Relaxed structures from a DFT study of an adatom of Al on free-standing monolayer 2H-MoSe2

They can include metastable forms and reference structures, such as a clean host or a free molecule. Learned potentials proposed many of the starting structures, and made any amorphous part.

A slab (AlMo36Se72, charge -1, net moment 2 μB), relaxed in HSE06:
109
Lattice="19.6876 0 0 -9.8438 17.05 0 0 0 19" pbc="T T F"
Se 6.546 1.901 6.949
Se 9.841 1.892 6.937
Se 13.138 1.891 6.947
Se 3.272 1.951 6.933
Se 8.198 4.733 6.934
Se 11.486 4.728 6.935
Se 14.773 4.729 6.944
Se 4.918 4.753 6.941
Se -3.279 7.58 6.937
Se -0.002 7.586 6.94
Se 3.275 7.592 6.934
Se 6.552 7.575 6.932
Se 9.839 7.567 6.933
Se 13.127 7.569 6.936
Se -4.92 10.414 6.939
Se -1.64 10.423 6.936
Se 1.638 10.427 6.935
Se 4.912 10.419 6.934
Se 8.184 10.396 6.941
Se 11.479 10.401 6.947
Se 6.558 13.249 6.947
Se 9.808 13.2 6.927
Se -3.281 13.259 6.939
Se 0 13.267 6.937
Se 3.288 13.268 6.945
Se -1.652 16.105 6.94
Se 1.647 16.105 6.94
Se 0.011 1.944 6.963
Se 16.43 1.89 6.972
Se -1.641 4.742 6.96
Se 1.641 4.758 6.96
Se -6.558 13.241 6.951
Se -4.954 16.103 6.975
Se 4.951 16.109 6.959
Se 8.269 16.093 7.037
Se -8.215 16.076 7.067
Mo 6.563 0.007 8.594
Mo 9.844 -0.001 8.586
Mo 16.407 0.012 8.625
Mo 3.313 0.143 8.623
Mo 8.2 2.844 8.586
Mo 11.485 2.836 8.586
Mo 14.771 2.844 8.603
Mo -1.639 2.867 8.628
Mo 1.656 2.884 8.627
Mo 4.912 2.876 8.604
Mo -3.286 5.696 8.596
Mo -0.002 5.707 8.604
Mo 3.287 5.715 8.595
Mo 6.561 5.69 8.586
Mo 9.842 5.675 8.582
Mo 13.126 5.675 8.586
Mo -4.918 8.518 8.586
Mo -1.64 8.532 8.588
Mo 1.638 8.537 8.588
Mo 4.913 8.529 8.585
Mo 8.191 8.504 8.585
Mo 11.481 8.504 8.585
Mo 9.818 11.324 8.6
Mo 13.132 11.341 8.595
Mo -3.274 11.364 8.589
Mo 0 11.372 8.586
Mo 3.277 11.368 8.588
Mo 6.54 11.351 8.594
Mo 11.418 14.019 8.621
Mo 8.207 14.103 8.621
Mo -4.909 14.174 8.605
Mo -1.64 14.206 8.589
Mo 1.641 14.211 8.588
Mo 4.926 14.207 8.602
Mo 3.286 17.047 8.595
Mo 0.007 0.157 8.672
Se 6.563 1.903 10.239
Se 9.841 1.893 10.233
Se 13.121 1.894 10.241
Se 8.202 4.735 10.234
Se 11.482 4.73 10.233
Se 14.761 4.743 10.245
Se 4.929 4.767 10.246
Se -3.282 7.589 10.241
Se -0.001 7.602 10.246
Se 3.279 7.601 10.243
Se 6.554 7.576 10.237
Se 9.839 7.563 10.233
Se 13.125 7.569 10.233
Se -4.914 10.406 10.239
Se -1.637 10.424 10.238
Se 1.636 10.429 10.238
Se 4.906 10.412 10.242
Se 8.178 10.381 10.242
Se 11.483 10.386 10.238
Se -3.267 13.251 10.249
Se 0.001 13.264 10.237
Se 3.275 13.261 10.24
Se -8.153 16.04 10.228
Se -4.919 16.102 10.238
Se -1.642 16.104 10.237
Se 1.637 16.103 10.238
Se 16.397 1.908 10.27
Se 3.301 1.971 10.31
Se -1.652 4.778 10.257
Se 1.653 4.793 10.255
Se -6.539 13.214 10.262
Se 6.536 13.225 10.264
Se 9.804 13.162 10.309
Se 4.916 16.101 10.255
Se 8.204 16.055 10.256
Se 0.013 2.031 10.353
Al -9.735 16.945 12.073

A slab (AlMo36Se72, charge -1, net moment 2 μB), relaxed in HSE06:
109
Lattice="19.6876 0 0 -9.8438 17.05 0 0 0 19" pbc="T T F"
Se 6.55 1.891 6.946
Se 9.847 1.892 6.936
Se 13.142 1.9 6.947
Se 16.415 1.951 6.931
Se 4.915 4.73 6.943
Se 8.201 4.729 6.934
Se 11.489 4.733 6.933
Se 14.769 4.753 6.939
Se -3.275 7.592 6.932
Se 0.002 7.586 6.939
Se 3.279 7.58 6.936
Se 6.561 7.57 6.936
Se 9.848 7.568 6.933
Se 13.135 7.576 6.931
Se -4.912 10.419 6.933
Se -1.638 10.428 6.934
Se 1.64 10.423 6.935
Se 4.92 10.414 6.937
Se 8.208 10.402 6.946
Se 11.504 10.397 6.94
Se -6.558 13.25 6.945
Se 6.558 13.242 6.949
Se 9.879 13.201 6.925
Se -3.288 13.269 6.943
Se -0.001 13.267 6.936
Se 3.281 13.259 6.938
Se -1.646 16.105 6.938
Se 1.651 16.106 6.939
Se -0.011 1.942 6.961
Se 3.259 1.89 6.971
Se 1.641 4.742 6.958
Se -1.641 4.759 6.958
Se -8.267 16.093 7.034
Se -4.95 16.109 6.957
Se 4.953 16.103 6.972
Se 8.213 16.077 7.063
Mo 3.281 0.012 8.623
Mo 9.844 -0.001 8.585
Mo 13.124 0.006 8.593
Mo 16.374 0.142 8.621
Mo 4.917 2.845 8.602
Mo 8.203 2.837 8.585
Mo 11.488 2.844 8.585
Mo -1.657 2.884 8.624
Mo 1.639 2.867 8.627
Mo 14.776 2.876 8.602
Mo -3.287 5.714 8.593
Mo 0.002 5.707 8.602
Mo 3.286 5.696 8.594
Mo 6.561 5.676 8.585
Mo 9.846 5.675 8.581
Mo 13.126 5.69 8.584
Mo -4.914 8.529 8.584
Mo -1.638 8.537 8.586
Mo 1.64 8.532 8.587
Mo 4.918 8.519 8.585
Mo 8.206 8.505 8.584
Mo 11.497 8.506 8.584
Mo 6.555 11.342 8.593
Mo 9.869 11.326 8.599
Mo -6.54 11.351 8.592
Mo -3.277 11.368 8.586
Mo 0 11.372 8.584
Mo 3.274 11.365 8.587
Mo 8.269 14.023 8.619
Mo 11.481 14.104 8.619
Mo -4.927 14.208 8.601
Mo -1.641 14.211 8.587
Mo 1.639 14.207 8.587
Mo 4.908 14.174 8.603
Mo -3.286 17.047 8.594
Mo -0.008 0.153 8.668
Se 6.567 1.894 10.24
Se 9.847 1.893 10.232
Se 13.125 1.903 10.237
Se 4.926 4.743 10.244
Se 8.205 4.731 10.232
Se 11.486 4.736 10.233
Se 14.759 4.767 10.245
Se -3.279 7.601 10.242
Se 0.001 7.602 10.244
Se 3.282 7.59 10.24
Se 6.562 7.57 10.232
Se 9.849 7.564 10.232
Se 13.134 7.576 10.236
Se -4.906 10.412 10.241
Se -1.637 10.429 10.237
Se 1.637 10.424 10.237
Se 4.914 10.407 10.238
Se 8.204 10.387 10.237
Se 11.509 10.382 10.241
Se -3.276 13.261 10.238
Se -0.001 13.264 10.235
Se 3.267 13.252 10.247
Se 8.151 16.042 10.228
Se -1.637 16.103 10.237
Se 1.642 16.105 10.236
Se 4.919 16.102 10.236
Se 3.291 1.908 10.269
Se -0.013 2.027 10.349
Se 16.386 1.971 10.308
Se -1.653 4.792 10.253
Se 1.652 4.777 10.255
Se -6.537 13.226 10.262
Se 6.54 13.215 10.26
Se 9.882 13.165 10.306
Se -8.203 16.056 10.255
Se -4.916 16.101 10.254
Al 9.736 16.945 12.075

A slab (AlMo36Se72, charge +1), relaxed in rev-vdW-DF2:
109
Lattice="19.8217 0 0 -9.9108 17.1661 0 0 0 19" pbc="T T F"
Se 6.607 1.91 6.847
Se 9.911 1.909 6.839
Se 13.215 1.91 6.847
Se 4.957 4.767 6.847
Se 8.26 4.769 6.837
Se 11.562 4.769 6.837
Se 14.865 4.767 6.847
Se -3.305 7.627 6.843
Se 0 7.62 6.849
Se 3.305 7.627 6.843
Se 6.608 7.629 6.839
Se 9.911 7.628 6.837
Se 13.213 7.629 6.839
Se -4.958 10.491 6.843
Se -1.654 10.49 6.842
Se 1.653 10.49 6.842
Se 4.958 10.491 6.843
Se 8.261 10.49 6.847
Se 11.56 10.49 6.847
Se -3.312 13.356 6.849
Se 0 13.353 6.842
Se 3.312 13.356 6.849
Se -1.654 16.215 6.843
Se 1.654 16.215 6.843
Se 0 1.89 6.907
Se 3.305 1.908 6.864
Se 16.517 1.908 6.864
Se -1.654 4.757 6.86
Se 1.654 4.757 6.86
Se 9.911 13.35 6.864
Se -6.618 13.355 6.86
Se 6.618 13.355 6.861
Se -8.274 16.221 6.907
Se -4.964 16.22 6.86
Se 4.964 16.22 6.86
Se 8.274 16.221 6.907
Mo 3.317 0.02 8.549
Mo 6.613 0.004 8.523
Mo 9.911 0.003 8.514
Mo 13.209 0.004 8.523
Mo 16.505 0.02 8.549
Mo 1.675 2.863 8.549
Mo 4.964 2.866 8.529
Mo 8.262 2.864 8.514
Mo 11.56 2.864 8.514
Mo 14.858 2.866 8.529
Mo 18.146 2.863 8.549
Mo 0 5.715 8.53
Mo 3.31 5.725 8.523
Mo 6.611 5.723 8.514
Mo 9.911 5.722 8.511
Mo 13.21 5.723 8.514
Mo 16.512 5.725 8.523
Mo -1.654 8.581 8.516
Mo 1.654 8.581 8.516
Mo 4.958 8.582 8.514
Mo 8.26 8.579 8.514
Mo 11.561 8.579 8.514
Mo 14.864 8.582 8.514
Mo -3.306 11.444 8.516
Mo 0 11.444 8.514
Mo 3.306 11.443 8.516
Mo 6.608 11.437 8.523
Mo 9.911 11.434 8.529
Mo 13.214 11.437 8.523
Mo -4.961 14.309 8.53
Mo -1.653 14.308 8.516
Mo 1.653 14.308 8.516
Mo 4.962 14.309 8.53
Mo 8.269 14.284 8.549
Mo 11.552 14.284 8.549
Mo 0 0 8.603
Se 3.336 1.926 10.225
Se 6.623 1.913 10.196
Se 9.911 1.91 10.188
Se 13.199 1.913 10.196
Se 16.486 1.926 10.225
Se 0 1.966 10.237
Se -1.665 4.788 10.206
Se 1.665 4.788 10.206
Se 4.968 4.779 10.195
Se 8.263 4.771 10.187
Se 11.559 4.771 10.187
Se 14.854 4.779 10.196
Se -3.308 7.635 10.191
Se 0 7.634 10.192
Se 3.308 7.635 10.191
Se 6.609 7.628 10.188
Se 9.911 7.624 10.187
Se 13.212 7.628 10.188
Se -4.952 10.484 10.191
Se -1.651 10.491 10.188
Se 1.651 10.491 10.188
Se 4.952 10.484 10.191
Se 8.256 10.474 10.196
Se 11.566 10.474 10.196
Se -6.597 13.331 10.206
Se -3.3 13.349 10.192
Se 3.3 13.349 10.192
Se 6.597 13.331 10.206
Se 9.911 13.315 10.225
Se 0 13.351 10.188
Se -8.208 16.183 10.237
Se -4.932 16.214 10.206
Se -1.645 16.213 10.191
Se 1.645 16.213 10.191
Se 4.932 16.214 10.206
Se 8.208 16.183 10.237
Al 0 0 12.163

A slab (AlMo36Se72, net moment 1 μB), relaxed in rev-vdW-DF2:
109
Lattice="19.8217 0 0 -9.9108 17.1661 0 0 0 19" pbc="T T F"
Se 13.212 7.628 6.85
Se 0.005 1.891 6.916
Se 3.306 1.908 6.852
Se 6.6 1.908 6.866
Se 9.908 1.907 6.858
Se 13.214 1.906 6.862
Se 16.521 1.899 6.88
Se -1.658 4.762 6.864
Se 1.656 4.75 6.878
Se 4.952 4.761 6.866
Se 8.257 4.767 6.854
Se 11.56 4.767 6.853
Se 14.864 4.767 6.858
Se -3.305 7.628 6.855
Se 0.002 7.619 6.866
Se 3.302 7.625 6.86
Se 6.606 7.627 6.858
Se 9.908 7.627 6.853
Se -4.957 10.49 6.855
Se -1.652 10.49 6.857
Se 1.653 10.491 6.859
Se 4.957 10.494 6.863
Se 8.258 10.491 6.862
Se 11.561 10.489 6.858
Se -6.616 13.349 6.865
Se -3.311 13.357 6.866
Se 0.001 13.352 6.859
Se 3.311 13.355 6.865
Se 6.615 13.356 6.876
Se 9.906 13.357 6.88
Se -8.27 16.224 6.916
Se -4.969 16.224 6.878
Se -1.656 16.213 6.86
Se 1.656 16.212 6.863
Se 4.963 16.216 6.876
Se 8.277 16.222 6.909
Mo 6.611 0.003 8.539
Mo 9.909 0 8.532
Mo 13.212 0.004 8.54
Mo 4.946 2.855 8.547
Mo 8.258 2.865 8.531
Mo 11.561 2.863 8.53
Mo 14.858 2.865 8.54
Mo -0.01 5.711 8.542
Mo 3.309 5.724 8.539
Mo 6.61 5.719 8.532
Mo 9.909 5.721 8.527
Mo 13.21 5.725 8.527
Mo 16.512 5.726 8.533
Mo -1.654 8.583 8.53
Mo 1.655 8.584 8.533
Mo 4.955 8.581 8.532
Mo 8.26 8.58 8.53
Mo 11.563 8.577 8.527
Mo 14.862 8.58 8.526
Mo -3.305 11.442 8.53
Mo -0.001 11.443 8.531
Mo 3.303 11.446 8.535
Mo 6.61 11.44 8.54
Mo 9.91 11.434 8.54
Mo 13.215 11.436 8.533
Mo -4.969 14.301 8.541
Mo -1.649 14.307 8.533
Mo 1.654 14.303 8.535
Mo 4.958 14.306 8.548
Mo 16.516 0.002 8.564
Mo 3.309 0.05 8.561
Mo 1.698 2.84 8.561
Mo 18.15 2.876 8.55
Mo 8.26 14.301 8.563
Mo 11.565 14.28 8.55
Mo 9.905 17.162 8.613
Se 6.615 1.909 10.213
Se 9.91 1.909 10.203
Se 13.204 1.912 10.21
Se 16.497 1.92 10.229
Se -1.67 4.787 10.22
Se 1.663 4.777 10.215
Se 4.961 4.774 10.213
Se 8.262 4.769 10.204
Se 11.559 4.771 10.202
Se 14.856 4.779 10.207
Se -3.309 7.634 10.203
Se -0.001 7.63 10.204
Se 3.305 7.632 10.208
Se 6.608 7.627 10.203
Se 9.911 7.624 10.202
Se 13.212 7.627 10.202
Se -4.954 10.483 10.203
Se -1.653 10.49 10.203
Se 1.649 10.491 10.207
Se 4.953 10.487 10.207
Se 8.258 10.479 10.21
Se 11.567 10.476 10.207
Se -6.6 13.326 10.219
Se -3.303 13.35 10.204
Se 0 13.348 10.207
Se 3.3 13.349 10.214
Se 6.596 13.334 10.228
Se 9.912 13.327 10.229
Se -4.942 16.217 10.215
Se -1.648 16.211 10.208
Se 1.648 16.211 10.207
Se 4.935 16.211 10.227
Se 3.324 1.919 10.271
Se 0.001 1.963 10.256
Se -8.21 16.185 10.256
Se 8.223 16.191 10.27
Al 0.137 0.079 12.15

A slab (AlMo36Se72, charge -1), relaxed in r2SCAN+rVV10:
109
Lattice="19.822 0 0 -9.911 17.1663 0 0 0 19" pbc="T T F"
Se 9.911 1.909 6.948
Se 16.51 1.946 6.946
Se 8.257 4.768 6.947
Se 11.563 4.771 6.947
Se 6.608 7.63 6.948
Se 9.913 7.629 6.947
Se 13.217 7.631 6.946
Se 9.939 13.326 6.946
Se -0.015 1.885 7.027
Se 3.296 1.904 6.977
Se 6.603 1.906 6.957
Se 13.216 1.916 6.958
Se -1.655 4.766 6.973
Se 1.649 4.754 6.974
Se 4.952 4.766 6.957
Se 14.864 4.779 6.958
Se -3.302 7.633 6.95
Se 0 7.625 6.956
Se 3.302 7.627 6.952
Se -4.952 10.491 6.95
Se -1.652 10.491 6.95
Se 1.651 10.489 6.95
Se 4.957 10.492 6.953
Se 8.267 10.488 6.958
Se 11.57 10.484 6.958
Se -6.612 13.351 6.973
Se -3.308 13.355 6.956
Se -0.002 13.352 6.95
Se 3.303 13.352 6.952
Se 6.615 13.353 6.977
Se -8.287 16.212 7.027
Se -4.97 16.219 6.974
Se -1.655 16.213 6.952
Se 1.654 16.214 6.953
Se 4.96 16.219 6.977
Se 8.236 16.2 7.052
Mo 3.313 0.019 8.644
Mo 6.612 0.001 8.614
Mo 9.907 0.003 8.604
Mo 13.203 0.012 8.613
Mo 16.464 0.115 8.641
Mo 1.673 2.86 8.644
Mo 4.96 2.864 8.621
Mo 8.261 2.862 8.605
Mo 11.559 2.867 8.605
Mo 14.865 2.878 8.622
Mo 18.123 2.874 8.643
Mo -3.309 5.738 8.615
Mo -0.002 5.728 8.622
Mo 3.307 5.727 8.614
Mo 6.608 5.724 8.605
Mo 9.91 5.722 8.602
Mo 13.209 5.732 8.606
Mo -4.955 8.584 8.606
Mo -1.651 8.585 8.607
Mo 1.65 8.584 8.607
Mo 4.956 8.579 8.604
Mo 8.262 8.577 8.605
Mo 11.569 8.574 8.606
Mo -6.596 11.432 8.615
Mo -3.303 11.445 8.607
Mo -0.001 11.444 8.605
Mo 3.296 11.446 8.607
Mo 6.611 11.429 8.613
Mo 9.925 11.435 8.622
Mo 8.331 14.202 8.641
Mo -4.952 14.302 8.622
Mo -1.653 14.305 8.607
Mo 1.65 14.299 8.607
Mo 4.936 14.295 8.622
Mo 11.55 14.259 8.643
Mo 9.902 17.162 8.697
Se 3.33 1.923 10.301
Se 6.62 1.91 10.267
Se 9.911 1.91 10.259
Se 13.199 1.918 10.268
Se -0.015 1.968 10.315
Se 16.482 1.964 10.333
Se -1.666 4.799 10.279
Se 1.66 4.788 10.279
Se 4.963 4.779 10.267
Se 8.26 4.77 10.258
Se 11.559 4.773 10.259
Se 14.853 4.791 10.269
Se -3.305 7.643 10.266
Se 0 7.64 10.267
Se 3.305 7.637 10.263
Se 6.609 7.629 10.259
Se 9.912 7.624 10.259
Se 13.216 7.631 10.263
Se -4.945 10.484 10.267
Se -1.65 10.492 10.262
Se 1.649 10.49 10.261
Se 4.951 10.485 10.261
Se 8.26 10.472 10.268
Se 11.576 10.468 10.269
Se -6.589 13.325 10.279
Se -3.295 13.348 10.267
Se 3.29 13.344 10.271
Se 6.596 13.325 10.271
Se 9.941 13.293 10.333
Se -0.002 13.35 10.262
Se -8.215 16.171 10.315
Se -4.935 16.211 10.279
Se -1.646 16.211 10.264
Se 1.644 16.213 10.261
Se 4.926 16.217 10.271
Se 8.169 16.161 10.29
Al 9.82 17.114 12.054

A slab (AlMo36Se72, charge -1), relaxed in rev-vdW-DF2:
109
Lattice="19.8217 0 0 -9.9108 17.1661 0 0 0 19" pbc="T T F"
Se 9.911 13.337 6.833
Se -0.004 1.876 6.943
Se 3.287 1.905 6.92
Se 6.607 1.912 6.896
Se 9.909 1.911 6.89
Se 13.212 1.912 6.899
Se 16.53 1.907 6.917
Se -1.652 4.758 6.921
Se 1.647 4.76 6.918
Se 4.951 4.772 6.904
Se 8.258 4.777 6.896
Se 11.56 4.777 6.898
Se 14.867 4.77 6.908
Se -3.302 7.627 6.909
Se -0.003 7.62 6.909
Se 3.298 7.628 6.908
Se 6.609 7.639 6.904
Se 9.909 7.638 6.899
Se 13.209 7.638 6.907
Se -4.963 10.498 6.904
Se -1.654 10.489 6.904
Se 1.65 10.489 6.904
Se 4.959 10.498 6.903
Se 8.265 10.508 6.914
Se 11.552 10.508 6.915
Se -6.637 13.367 6.929
Se -3.313 13.352 6.904
Se -0.002 13.35 6.899
Se 3.309 13.353 6.906
Se 6.633 13.369 6.929
Se -4.954 16.22 6.898
Se -1.654 16.213 6.896
Se 1.649 16.214 6.896
Se 4.949 16.222 6.901
Se -8.278 16.207 6.955
Se 8.271 16.207 6.958
Mo 3.337 0.003 8.583
Mo 6.611 0.005 8.571
Mo 9.909 0.006 8.566
Mo 13.204 0.005 8.572
Mo 16.478 0.012 8.585
Mo -1.65 2.854 8.605
Mo 1.642 2.859 8.603
Mo 4.959 2.865 8.578
Mo 8.263 2.867 8.567
Mo 11.554 2.867 8.568
Mo 14.862 2.863 8.581
Mo -0.001 5.721 8.591
Mo 3.304 5.721 8.582
Mo 6.606 5.726 8.572
Mo 9.908 5.729 8.571
Mo 13.211 5.724 8.574
Mo 16.512 5.721 8.584
Mo -4.956 8.589 8.577
Mo -1.648 8.583 8.58
Mo 1.644 8.582 8.579
Mo 4.954 8.589 8.576
Mo 8.266 8.587 8.577
Mo 11.551 8.587 8.578
Mo -3.307 11.442 8.577
Mo -0.003 11.445 8.575
Mo 3.303 11.441 8.576
Mo 6.606 11.442 8.581
Mo 13.211 11.441 8.582
Mo 9.908 11.495 8.593
Mo 8.368 14.25 8.598
Mo -4.947 14.329 8.581
Mo -1.653 14.304 8.572
Mo 1.648 14.305 8.572
Mo 4.944 14.33 8.581
Mo 11.455 14.252 8.599
Mo -0.002 0.006 8.652
Se 6.619 1.911 10.245
Se 9.908 1.911 10.242
Se 13.197 1.911 10.248
Se 4.96 4.773 10.249
Se 8.26 4.773 10.244
Se 11.556 4.773 10.244
Se 3.302 7.632 10.25
Se 6.609 7.634 10.245
Se 13.209 7.634 10.245
Se 1.648 10.493 10.25
Se -6.622 13.352 10.243
Se -3.304 13.353 10.249
Se -0.003 13.354 10.246
Se 3.3 13.352 10.248
Se 6.62 13.353 10.242
Se -1.648 16.217 10.242
Se 1.642 16.217 10.243
Se -0.003 1.931 10.321
Se 3.317 1.911 10.263
Se 16.502 1.912 10.273
Se -1.66 4.782 10.27
Se 1.657 4.783 10.271
Se 14.857 4.772 10.252
Se -3.305 7.633 10.251
Se -0.002 7.632 10.259
Se 9.908 7.631 10.251
Se -4.958 10.494 10.252
Se -1.652 10.494 10.251
Se 4.955 10.493 10.252
Se 8.256 10.496 10.257
Se 11.56 10.497 10.256
Se -8.211 16.181 10.301
Se -4.929 16.221 10.261
Se 4.924 16.223 10.26
Se 8.206 16.182 10.3
Se 9.911 13.335 10.376
Al 9.899 16.891 12.167
